Relaxed surfaces of Sc3Se4 (Pm-3m)

Miller indices refer to the conventional cell with roughly a = 5.4 Å. A slab's termination, or an adsorbate's site, needn't be the most stable one. Unless it was free, the lattice is the bulk crystal's, which may come from another functional.

A (100) slab (9 Sc and 12 Se atoms), relaxed in r2SCAN with the first 7 atoms held:
21
Lattice="5.4014 0 0 0 5.4014 0 0 0 28.4035" pbc="T T F"
Se 0 0 12.851
Sc 2.701 0 12.851
Sc 0 2.701 12.851
Se 2.701 2.701 12.851
Se 2.701 0 15.552
Se 0 2.701 15.552
Sc 2.701 2.701 15.552
Se 0 0 6.991
Se 2.701 2.701 7.283
Sc 2.701 0 7.638
Sc 0 2.701 7.638
Se 2.701 0 10.145
Se 0 2.701 10.145
Sc 2.701 2.701 10.105
Se 0 0 18.185
Sc 2.701 0 18.342
Sc 0 2.701 18.342
Se 2.701 2.701 18.281
Sc 2.701 2.701 20.948
Se 2.701 0 20.957
Se 0 2.701 20.957

A (110) slab (12 Sc and 16 Se atoms), relaxed in r2SCAN:
28
Lattice="5.4014 0 0 0 7.6387 0 0 0 30.1775" pbc="T T F"
Se 0 1.52 7.246
Sc 2.701 1.967 7.764
Se 2.701 7.581 9.333
Se 2.701 3.813 9.362
Sc 0 0.166 9.555
Se 0 5.694 11.162
Sc 2.701 1.91 11.311
Se 0 1.971 11.327
Sc 2.701 5.755 11.276
Se 2.701 0.008 13.175
Se 2.701 3.846 13.183
Sc 0 3.891 13.201
Sc 2.701 1.923 15.091
Se 0 1.969 15.099
Sc 2.701 5.742 15.087
Se 0 5.789 15.079
Se 2.701 0.027 16.995
Sc 0 0.071 16.976
Se 2.701 3.827 17.002
Sc 2.701 1.935 18.902
Sc 2.701 5.73 18.866
Se 0 5.79 18.85
Se 0 1.875 19.015
Sc 0 3.985 20.622
Se 2.701 3.762 20.845
Se 2.701 7.633 20.815
Sc 2.701 5.786 22.414
Se 0 5.34 22.932

A (310) slab (18 Sc and 24 Se atoms), relaxed in r2SCAN with the first 18 atoms held:
42
Lattice="5.4014 0 0 0 17.0807 0 0 0 25.1484" pbc="T T F"
Se 0 7.686 10.866
Sc 2.701 7.686 10.866
Se 0 16.227 10.866
Sc 2.701 16.227 10.866
Sc 0 5.124 11.72
Se 2.701 5.124 11.72
Se 2.701 13.665 11.72
Se 0 2.562 12.574
Sc 2.701 2.562 12.574
Se 0 11.102 12.574
Sc 2.701 11.102 12.574
Sc 0 0 13.428
Se 2.701 0 13.428
Se 2.701 8.54 13.428
Se 0 5.978 14.282
Sc 2.701 5.978 14.282
Se 0 14.519 14.282
Sc 2.701 14.519 14.282
Se 0 0.382 7.015
Sc 2.701 0.567 7.661
Se 2.701 15.157 8.237
Se 2.701 6.885 8.42
Sc 0 15.285 8.521
Se 0 12.557 8.737
Sc 2.701 4.538 9.149
Se 0 4.277 9.21
Sc 2.701 12.773 9.388
Se 2.701 1.696 9.885
Se 2.701 10.206 9.95
Sc 0 10.224 10.22
Se 2.701 3.463 15.066
Se 2.701 11.947 15.21
Sc 0 12.057 15.212
Sc 2.701 0.972 15.849
Sc 2.701 9.291 15.818
Se 0 0.891 15.943
Se 0 9.503 16.301
Sc 0 6.992 16.536
Se 2.701 15.555 16.804
Se 2.701 6.85 16.939
Sc 2.701 13.241 17.521
Se 0 12.779 17.841
